Relaxed structures from a DFT study of Mo(cyclo[CCHCHCHCHCH])(C6H6) adsorbed on Mo(110) precovered with 11.4 O per nm²

They can include metastable forms and reference structures, such as a clean host or a free molecule. Learned potentials proposed many of the starting structures, and made any amorphous part.

A slab (C12H11Mo101O20), relaxed in rev-vdW-DF2 with the first 50 atoms held:
144
Lattice="13.6343 0 0 -4.5448 12.8545 0 0 0 25" pbc="T T F"
Mo 0 0 6
Mo 2.727 0 6
Mo 5.454 0 6
Mo 8.181 0 6
Mo 10.907 0 6
Mo -0.909 2.571 6
Mo 1.818 2.571 6
Mo 4.545 2.571 6
Mo 7.272 2.571 6
Mo 9.998 2.571 6
Mo -1.818 5.142 6
Mo 0.909 5.142 6
Mo 3.636 5.142 6
Mo 6.363 5.142 6
Mo 9.089 5.142 6
Mo -2.727 7.713 6
Mo 0 7.713 6
Mo 2.727 7.713 6
Mo 5.454 7.713 6
Mo 8.181 7.713 6
Mo -3.636 10.284 6
Mo -0.909 10.284 6
Mo 1.818 10.284 6
Mo 4.545 10.284 6
Mo 7.272 10.284 6
Mo 0.909 1.286 8.226
Mo 3.636 1.286 8.226
Mo 6.363 1.286 8.226
Mo 9.089 1.286 8.226
Mo 11.816 1.286 8.226
Mo 0 3.856 8.226
Mo 2.727 3.856 8.226
Mo 5.454 3.856 8.226
Mo 8.181 3.856 8.226
Mo 10.907 3.856 8.226
Mo -0.909 6.427 8.226
Mo 1.818 6.427 8.226
Mo 4.545 6.427 8.226
Mo 7.272 6.427 8.226
Mo 9.999 6.427 8.226
Mo -1.818 8.998 8.226
Mo 0.909 8.998 8.226
Mo 3.636 8.998 8.226
Mo 6.363 8.998 8.226
Mo 9.089 8.998 8.226
Mo -2.727 11.569 8.226
Mo 0 11.569 8.226
Mo 2.727 11.569 8.226
Mo 5.454 11.569 8.226
Mo 8.181 11.569 8.226
Mo 1.851 2.475 10.429
Mo 0.936 5.044 10.431
Mo -1.8 5.13 10.44
Mo 9.104 5.167 10.434
Mo 0.025 7.63 10.437
Mo -2.715 7.696 10.447
Mo 8.184 7.731 10.42
Mo 7.266 10.292 10.418
Mo -4.526 12.83 10.415
Mo -1.784 12.756 10.449
Mo 10.897 0.024 10.456
Mo 8.177 0.063 10.512
Mo 4.602 2.517 10.481
Mo 12.731 2.539 10.454
Mo 7.284 2.596 10.491
Mo 9.997 2.589 10.459
Mo 3.67 5.086 10.473
Mo 6.34 5.184 10.513
Mo 2.764 7.679 10.469
Mo 5.425 7.746 10.464
Mo -0.873 10.196 10.459
Mo -3.624 10.251 10.458
Mo 1.862 10.262 10.454
Mo 4.527 10.339 10.51
Mo 0.961 12.794 10.453
Mo 3.791 0.879 12.647
Mo 11.934 1.307 12.642
Mo 2.835 3.439 12.616
Mo 8.283 3.99 12.647
Mo 1.894 6.012 12.629
Mo 7.308 6.533 12.599
Mo 1.004 8.582 12.628
Mo 0.166 11.181 12.65
Mo 8.242 11.642 12.617
Mo 1.055 1.134 12.684
Mo 0.105 3.694 12.713
Mo 11.025 3.891 12.668
Mo -0.827 6.268 12.701
Mo 10.044 6.478 12.694
Mo -1.725 8.852 12.722
Mo 6.448 9.057 12.66
Mo 9.137 9.059 12.657
Mo -2.591 11.415 12.719
Mo 5.567 11.618 12.692
Mo 9.25 1.381 12.844
Mo 6.321 1.7 12.804
Mo 3.505 9.38 12.804
Mo 4.388 6.818 12.89
Mo 2.77 11.948 12.868
Mo 5.324 4.256 12.953
O 5.496 0.029 13.678
O 4.431 2.545 13.712
O 3.544 5.108 13.708
O 2.61 7.65 13.711
O 1.806 10.217 13.688
O 2.361 0.174 13.9
O 13.216 0.385 13.866
O 1.431 2.734 13.903
O 12.268 2.887 13.895
O 9.582 3.156 13.86
O 6.82 3.303 13.891
O 0.489 5.299 13.906
O 11.345 5.504 13.896
O 8.566 5.668 13.862
O 5.885 5.963 13.916
O -0.407 7.885 13.905
O 10.418 8.095 13.897
O 4.955 8.475 13.861
O -1.266 10.48 13.914
O 9.379 10.654 13.986
C 5.728 11.635 14.816
C 10.429 0.218 14.933
Mo 7.515 10.278 14.871
C 4.354 11.173 14.875
H 11.43 0.614 15.122
H 4.183 10.109 15.062
C 3.231 12.033 15.115
C 8.01 0.581 15.203
C 9.331 1.064 15.249
H 7.191 1.241 15.5
H 2.306 11.611 15.508
H 9.524 2.067 15.615
H 6.694 7.309 15.572
H 9.172 7.729 15.674
C 7.076 8.242 15.984
C 8.48 8.463 16.083
H 5.122 9.006 16.521
C 6.194 9.19 16.55
C 8.975 9.666 16.618
H 10.047 9.865 16.578
C 6.697 10.404 17.083
C 8.087 10.671 17.098
H 6.001 11.155 17.459
H 8.472 11.614 17.485

A slab (C12H11Mo101O20), relaxed in rev-vdW-DF2 with the first 50 atoms held:
144
Lattice="13.6343 0 0 -4.5448 12.8545 0 0 0 25" pbc="T T F"
Mo 0 0 6
Mo 2.727 0 6
Mo 5.454 0 6
Mo 8.181 0 6
Mo 10.907 0 6
Mo -0.909 2.571 6
Mo 1.818 2.571 6
Mo 4.545 2.571 6
Mo 7.272 2.571 6
Mo 9.998 2.571 6
Mo -1.818 5.142 6
Mo 0.909 5.142 6
Mo 3.636 5.142 6
Mo 6.363 5.142 6
Mo 9.089 5.142 6
Mo -2.727 7.713 6
Mo 0 7.713 6
Mo 2.727 7.713 6
Mo 5.454 7.713 6
Mo 8.181 7.713 6
Mo -3.636 10.284 6
Mo -0.909 10.284 6
Mo 1.818 10.284 6
Mo 4.545 10.284 6
Mo 7.272 10.284 6
Mo 0.909 1.286 8.226
Mo 3.636 1.286 8.226
Mo 6.363 1.286 8.226
Mo 9.089 1.286 8.226
Mo 11.816 1.286 8.226
Mo 0 3.856 8.226
Mo 2.727 3.856 8.226
Mo 5.454 3.856 8.226
Mo 8.181 3.856 8.226
Mo 10.907 3.856 8.226
Mo -0.909 6.427 8.226
Mo 1.818 6.427 8.226
Mo 4.545 6.427 8.226
Mo 7.272 6.427 8.226
Mo 9.999 6.427 8.226
Mo -1.818 8.998 8.226
Mo 0.909 8.998 8.226
Mo 3.636 8.998 8.226
Mo 6.363 8.998 8.226
Mo 9.089 8.998 8.226
Mo -2.727 11.569 8.226
Mo 0 11.569 8.226
Mo 2.727 11.569 8.226
Mo 5.454 11.569 8.226
Mo 8.181 11.569 8.226
Mo 0.025 -0.001 10.425
Mo -1.798 5.15 10.445
Mo 9.115 5.132 10.444
Mo -2.722 7.712 10.45
Mo 5.464 7.694 10.427
Mo 8.189 7.702 10.431
Mo 7.278 10.266 10.425
Mo 4.598 2.529 10.478
Mo 7.33 2.524 10.489
Mo -0.89 2.565 10.457
Mo 1.855 2.555 10.464
Mo 10.012 2.561 10.456
Mo 0.93 5.127 10.458
Mo 3.656 5.108 10.457
Mo 6.386 5.119 10.458
Mo 0.004 7.696 10.45
Mo 2.743 7.695 10.46
Mo -3.628 10.277 10.459
Mo -0.892 10.267 10.46
Mo 1.84 10.274 10.454
Mo 4.565 10.264 10.47
Mo -1.792 12.833 10.475
Mo 0.971 12.817 10.49
Mo 3.69 12.817 10.488
Mo 6.368 12.85 10.456
Mo 11.953 1.321 12.618
Mo 7.302 6.315 12.606
Mo 3.675 8.85 12.623
Mo 9.11 9.05 12.637
Mo 8.227 11.633 12.632
Mo 3.772 1.19 12.724
Mo 1.045 1.276 12.69
Mo 5.57 3.739 12.707
Mo 0.109 3.83 12.71
Mo 2.845 3.77 12.709
Mo 8.296 3.796 12.684
Mo 11.019 3.889 12.666
Mo 1.885 6.326 12.71
Mo 4.595 6.295 12.674
Mo -0.843 6.385 12.689
Mo 10.007 6.459 12.7
Mo 0.957 8.889 12.668
Mo 6.401 8.864 12.706
Mo -1.772 8.972 12.711
Mo -2.624 11.55 12.699
Mo 0.1 11.469 12.702
Mo 5.605 11.452 12.729
Mo 6.561 1.147 12.764
Mo 2.898 11.451 12.85
Mo 9.277 1.196 12.867
O 13.214 0.402 13.846
O 2.328 0.322 13.894
O 5.105 0.266 13.903
O 4.169 2.824 13.891
O 6.896 2.824 13.894
O 1.423 2.89 13.901
O 12.3 2.921 13.863
O 9.65 3 13.867
O 3.204 5.4 13.903
O 5.935 5.415 13.86
O 0.464 5.455 13.901
O 8.596 5.516 13.87
O 11.348 5.522 13.87
O -0.465 8.02 13.88
O 2.289 7.993 13.864
O 4.969 7.953 13.855
O 10.401 8.1 13.864
O 1.345 10.469 13.866
O -1.359 10.615 13.905
O 9.303 10.618 14.015
Mo 7.474 10.111 14.844
C 5.717 11.44 14.822
C 10.352 0.027 14.942
C 4.362 10.891 14.874
C 7.899 0.275 15.068
H 11.332 0.467 15.149
H 4.249 9.824 15.075
C 3.219 11.711 15.113
C 9.206 0.84 15.157
H 7.052 0.885 15.387
H 6.898 7.043 15.497
H 2.316 11.273 15.532
H 9.326 1.841 15.564
H 9.329 7.675 15.716
C 7.184 8.006 15.922
C 8.556 8.341 16.095
H 5.151 8.569 16.397
C 6.198 8.857 16.473
C 8.92 9.573 16.664
H 9.972 9.862 16.681
C 6.568 10.092 17.047
C 7.93 10.485 17.119
H 5.796 10.765 17.418
H 8.212 11.449 17.541

A slab (C12H11Mo101O20), relaxed in rev-vdW-DF2 with the first 50 atoms held:
144
Lattice="13.6343 0 0 -4.5448 12.8545 0 0 0 25" pbc="T T F"
Mo 0 0 6
Mo 2.727 0 6
Mo 5.454 0 6
Mo 8.181 0 6
Mo 10.907 0 6
Mo -0.909 2.571 6
Mo 1.818 2.571 6
Mo 4.545 2.571 6
Mo 7.272 2.571 6
Mo 9.998 2.571 6
Mo -1.818 5.142 6
Mo 0.909 5.142 6
Mo 3.636 5.142 6
Mo 6.363 5.142 6
Mo 9.089 5.142 6
Mo -2.727 7.713 6
Mo 0 7.713 6
Mo 2.727 7.713 6
Mo 5.454 7.713 6
Mo 8.181 7.713 6
Mo -3.636 10.284 6
Mo -0.909 10.284 6
Mo 1.818 10.284 6
Mo 4.545 10.284 6
Mo 7.272 10.284 6
Mo 0.909 1.286 8.226
Mo 3.636 1.286 8.226
Mo 6.363 1.286 8.226
Mo 9.089 1.286 8.226
Mo 11.816 1.286 8.226
Mo 0 3.856 8.226
Mo 2.727 3.856 8.226
Mo 5.454 3.856 8.226
Mo 8.181 3.856 8.226
Mo 10.907 3.856 8.226
Mo -0.909 6.427 8.226
Mo 1.818 6.427 8.226
Mo 4.545 6.427 8.226
Mo 7.272 6.427 8.226
Mo 9.999 6.427 8.226
Mo -1.818 8.998 8.226
Mo 0.909 8.998 8.226
Mo 3.636 8.998 8.226
Mo 6.363 8.998 8.226
Mo 9.089 8.998 8.226
Mo -2.727 11.569 8.226
Mo 0 11.569 8.226
Mo 2.727 11.569 8.226
Mo 5.454 11.569 8.226
Mo 8.181 11.569 8.226
Mo 1.85 2.48 10.425
Mo 0.934 5.045 10.431
Mo -1.803 5.126 10.445
Mo 9.098 5.174 10.448
Mo 0.023 7.626 10.43
Mo -2.718 7.693 10.445
Mo -0.867 10.193 10.437
Mo -3.617 10.255 10.424
Mo 1.856 10.261 10.449
Mo 7.276 10.316 10.419
Mo -4.529 12.821 10.433
Mo -1.778 12.762 10.441
Mo 10.914 0.02 10.469
Mo 8.176 0.068 10.514
Mo 4.602 2.512 10.475
Mo 12.734 2.535 10.459
Mo 7.278 2.6 10.488
Mo 9.998 2.586 10.458
Mo 3.674 5.082 10.474
Mo 6.341 5.186 10.521
Mo 2.762 7.677 10.467
Mo 5.425 7.738 10.468
Mo 8.182 7.742 10.456
Mo 4.512 10.351 10.495
Mo 0.965 12.794 10.453
Mo 3.808 0.908 12.633
Mo 11.951 1.288 12.648
Mo 2.838 3.45 12.616
Mo 1.892 6.024 12.623
Mo 0.977 8.589 12.618
Mo 6.361 9.14 12.593
Mo 0.166 11.192 12.631
Mo -2.573 11.443 12.615
Mo 1.061 1.145 12.67
Mo 0.113 3.695 12.715
Mo 11.033 3.861 12.665
Mo 8.288 4.013 12.661
Mo -0.83 6.269 12.7
Mo 10.075 6.432 12.706
Mo 7.325 6.563 12.692
Mo -1.795 8.872 12.707
Mo 9.091 9.017 12.655
Mo 5.564 11.629 12.704
Mo 8.326 11.593 12.698
Mo 9.226 1.365 12.835
Mo 6.326 1.715 12.809
Mo 3.488 9.385 12.801
Mo 4.39 6.835 12.902
Mo 2.743 11.946 12.864
Mo 5.331 4.278 12.959
O 5.476 0.042 13.672
O 4.43 2.574 13.72
O 3.537 5.12 13.7
O 2.585 7.666 13.701
O 1.764 10.221 13.682
O 2.35 0.155 13.866
O 13.254 0.365 13.874
O 1.439 2.742 13.907
O 12.279 2.863 13.895
O 9.59 3.137 13.852
O 6.826 3.313 13.897
O 0.491 5.307 13.903
O 11.365 5.47 13.902
O 8.601 5.634 13.897
O -0.449 7.902 13.886
O 10.389 8.074 13.899
O 4.924 8.495 13.88
O -1.321 10.501 13.869
O 5.867 5.955 13.952
O 7.61 8.38 13.992
C 5.639 11.565 14.826
C 10.347 0.167 14.854
Mo 7.445 10.261 14.88
C 4.272 11.122 14.924
H 11.349 0.559 15.039
H 4.094 10.06 15.127
C 3.163 12.003 15.135
C 7.948 0.549 15.21
C 9.266 1.029 15.209
H 7.137 1.215 15.517
H -3.411 11.612 15.504
H 2.223 11.596 15.509
H 9.48 2.026 15.583
H 10.22 9.101 15.779
C 9.364 11.102 15.941
C 9.388 9.694 16.157
H 12.846 0.088 16.362
C 8.287 11.858 16.467
C 8.281 9.044 16.731
H 8.267 7.954 16.774
C 7.182 11.199 17.046
C 7.143 9.782 17.152
H 6.33 11.784 17.391
H 6.277 9.278 17.579

A slab (C12H11Mo101O20), relaxed in rev-vdW-DF2 with the first 50 atoms held:
144
Lattice="13.6343 0 0 -4.5448 12.8545 0 0 0 25" pbc="T T F"
Mo 0 0 6
Mo 2.727 0 6
Mo 5.454 0 6
Mo 8.181 0 6
Mo 10.907 0 6
Mo -0.909 2.571 6
Mo 1.818 2.571 6
Mo 4.545 2.571 6
Mo 7.272 2.571 6
Mo 9.998 2.571 6
Mo -1.818 5.142 6
Mo 0.909 5.142 6
Mo 3.636 5.142 6
Mo 6.363 5.142 6
Mo 9.089 5.142 6
Mo -2.727 7.713 6
Mo 0 7.713 6
Mo 2.727 7.713 6
Mo 5.454 7.713 6
Mo 8.181 7.713 6
Mo -3.636 10.284 6
Mo -0.909 10.284 6
Mo 1.818 10.284 6
Mo 4.545 10.284 6
Mo 7.272 10.284 6
Mo 0.909 1.286 8.226
Mo 3.636 1.286 8.226
Mo 6.363 1.286 8.226
Mo 9.089 1.286 8.226
Mo 11.816 1.286 8.226
Mo 0 3.856 8.226
Mo 2.727 3.856 8.226
Mo 5.454 3.856 8.226
Mo 8.181 3.856 8.226
Mo 10.907 3.856 8.226
Mo -0.909 6.427 8.226
Mo 1.818 6.427 8.226
Mo 4.545 6.427 8.226
Mo 7.272 6.427 8.226
Mo 9.999 6.427 8.226
Mo -1.818 8.998 8.226
Mo 0.909 8.998 8.226
Mo 3.636 8.998 8.226
Mo 6.363 8.998 8.226
Mo 9.089 8.998 8.226
Mo -2.727 11.569 8.226
Mo 0 11.569 8.226
Mo 2.727 11.569 8.226
Mo 5.454 11.569 8.226
Mo 8.181 11.569 8.226
Mo 0.915 5.131 10.433
Mo 0.034 7.686 10.442
Mo 5.483 7.698 10.419
Mo 4.564 10.277 10.42
Mo 3.652 12.847 10.449
Mo -0.897 2.562 10.469
Mo 1.843 2.55 10.457
Mo 4.565 2.561 10.468
Mo 7.282 2.566 10.469
Mo 10.004 2.561 10.46
Mo -1.815 5.135 10.454
Mo 3.649 5.133 10.452
Mo 6.376 5.133 10.463
Mo 9.094 5.133 10.464
Mo -2.685 7.679 10.476
Mo 2.755 7.701 10.459
Mo 8.207 7.694 10.455
Mo -3.585 10.248 10.485
Mo -0.87 10.25 10.472
Mo 1.851 10.263 10.476
Mo 7.298 10.261 10.463
Mo -4.514 12.829 10.472
Mo -1.785 12.835 10.466
Mo 0.944 12.835 10.478
Mo 6.386 12.846 10.464
Mo 0.025 3.712 12.614
Mo 1.797 6.37 12.634
Mo 3.788 8.931 12.642
Mo 6.425 9.034 12.629
Mo 5.57 11.57 12.63
Mo 1.008 1.19 12.716
Mo 3.739 1.219 12.712
Mo 6.466 1.231 12.718
Mo 11.905 1.217 12.719
Mo 9.177 1.252 12.707
Mo 2.738 3.796 12.695
Mo 5.506 3.793 12.702
Mo 8.238 3.822 12.714
Mo 10.951 3.79 12.704
Mo 10.058 6.346 12.703
Mo -0.793 6.374 12.74
Mo 4.563 6.403 12.677
Mo 7.278 6.432 12.715
Mo -1.627 8.883 12.712
Mo 9.21 8.932 12.694
Mo 1.141 8.97 12.692
Mo -2.584 11.487 12.716
Mo 0.137 11.503 12.706
Mo 2.917 11.52 12.7
Mo 8.326 11.531 12.708
O 2.326 0.274 13.897
O 5.061 0.286 13.89
O 7.795 0.26 13.9
O 10.486 0.292 13.881
O 13.228 0.301 13.914
O 1.335 2.875 13.87
O 4.064 2.882 13.877
O 6.819 2.88 13.896
O 9.555 2.885 13.906
O 12.294 2.87 13.878
O 11.424 5.42 13.869
O 3.122 5.511 13.942
O 5.848 5.501 13.878
O 8.619 5.491 13.887
O 10.522 8.004 13.859
O 7.69 8.095 13.86
O -1.257 10.508 13.888
O 1.514 10.594 13.883
O 6.825 10.626 13.851
O 9.625 10.576 13.884
C 0.671 6.672 14.708
Mo 2.849 7.44 14.739
H -0.089 8.742 14.804
C -0.3 7.688 15.038
H 1.241 4.63 15.253
C 0.517 5.429 15.412
H 5.745 8.721 15.408
H 3.857 10.384 15.371
C 4.764 8.448 15.801
C 3.695 9.38 15.765
C -1.302 7.479 16.008
H 5.324 6.387 16.2
C -0.506 5.217 16.328
C 4.541 7.14 16.289
H -1.982 8.296 16.252
C 2.435 9.045 16.35
H 1.626 9.774 16.333
C -1.42 6.242 16.624
H -0.597 4.242 16.808
C 3.305 6.827 16.939
C 2.287 7.794 17.005
H 3.144 5.829 17.346
H 11.419 6.071 17.352
H 1.328 7.538 17.459

A slab (Mo100O20), relaxed in rev-vdW-DF2 with the first 50 atoms held:
120
Lattice="13.6343 0 0 -4.5448 12.8545 0 0 0 25" pbc="T T F"
Mo 0 0 6
Mo 2.727 0 6
Mo 5.454 0 6
Mo 8.181 0 6
Mo 10.907 0 6
Mo -0.909 2.571 6
Mo 1.818 2.571 6
Mo 4.545 2.571 6
Mo 7.272 2.571 6
Mo 9.998 2.571 6
Mo -1.818 5.142 6
Mo 0.909 5.142 6
Mo 3.636 5.142 6
Mo 6.363 5.142 6
Mo 9.089 5.142 6
Mo -2.727 7.713 6
Mo 0 7.713 6
Mo 2.727 7.713 6
Mo 5.454 7.713 6
Mo 8.181 7.713 6
Mo -3.636 10.284 6
Mo -0.909 10.284 6
Mo 1.818 10.284 6
Mo 4.545 10.284 6
Mo 7.272 10.284 6
Mo 0.909 1.286 8.226
Mo 3.636 1.286 8.226
Mo 6.363 1.286 8.226
Mo 9.089 1.286 8.226
Mo 11.816 1.286 8.226
Mo 0 3.856 8.226
Mo 2.727 3.856 8.226
Mo 5.454 3.856 8.226
Mo 8.181 3.856 8.226
Mo 10.907 3.856 8.226
Mo -0.909 6.427 8.226
Mo 1.818 6.427 8.226
Mo 4.545 6.427 8.226
Mo 7.272 6.427 8.226
Mo 9.999 6.427 8.226
Mo -1.818 8.998 8.226
Mo 0.909 8.998 8.226
Mo 3.636 8.998 8.226
Mo 6.363 8.998 8.226
Mo 9.089 8.998 8.226
Mo -2.727 11.569 8.226
Mo 0 11.569 8.226
Mo 2.727 11.569 8.226
Mo 5.454 11.569 8.226
Mo 8.181 11.569 8.226
Mo 8.2 7.702 10.441
Mo 4.583 10.269 10.443
Mo 7.299 10.267 10.405
Mo 3.677 12.826 10.423
Mo 6.378 12.835 10.432
Mo 1.844 2.55 10.469
Mo 4.589 2.54 10.471
Mo 7.318 2.54 10.471
Mo -0.896 2.56 10.466
Mo 10.016 2.558 10.46
Mo -1.809 5.142 10.469
Mo 0.925 5.13 10.465
Mo 3.661 5.124 10.465
Mo 6.393 5.132 10.474
Mo 9.11 5.134 10.463
Mo -2.718 7.703 10.467
Mo 0.012 7.703 10.469
Mo 2.748 7.703 10.47
Mo 5.484 7.711 10.457
Mo -0.893 10.264 10.471
Mo 1.847 10.267 10.465
Mo 10.003 10.264 10.482
Mo -4.532 12.833 10.476
Mo -1.795 12.831 10.473
Mo 0.956 12.822 10.465
Mo 5.508 11.526 12.543
Mo 11.926 1.314 12.642
Mo 7.312 6.335 12.646
Mo 6.386 8.949 12.641
Mo 6.558 1.137 12.7
Mo 3.781 1.192 12.704
Mo 9.253 1.197 12.659
Mo 1.035 1.27 12.718
Mo 5.567 3.723 12.704
Mo 0.107 3.834 12.719
Mo 2.842 3.769 12.713
Mo 8.295 3.776 12.713
Mo 11.007 3.866 12.706
Mo 1.886 6.325 12.716
Mo 4.598 6.308 12.704
Mo -0.852 6.383 12.719
Mo 10.002 6.45 12.739
Mo 0.972 8.902 12.714
Mo 3.683 8.866 12.659
Mo -1.752 8.962 12.715
Mo 9.072 9.039 12.669
Mo 2.857 11.434 12.656
Mo 0.113 11.476 12.716
Mo -2.624 11.556 12.713
Mo 8.187 11.608 12.671
O 13.182 0.358 13.85
O 5.08 8.002 13.835
O 9.497 10.662 13.832
O 2.345 0.338 13.899
O 5.154 0.254 13.865
O 4.166 2.824 13.886
O 6.92 2.757 13.864
O 9.624 2.764 13.853
O 1.424 2.895 13.903
O 12.316 2.902 13.872
O 3.208 5.396 13.904
O 5.943 5.39 13.853
O 0.469 5.454 13.911
O 8.605 5.463 13.875
O 11.351 5.498 13.898
O -0.45 8.024 13.903
O 2.323 7.985 13.878
O 10.378 8.109 13.867
O -1.321 10.612 13.895
O 1.528 10.556 13.864
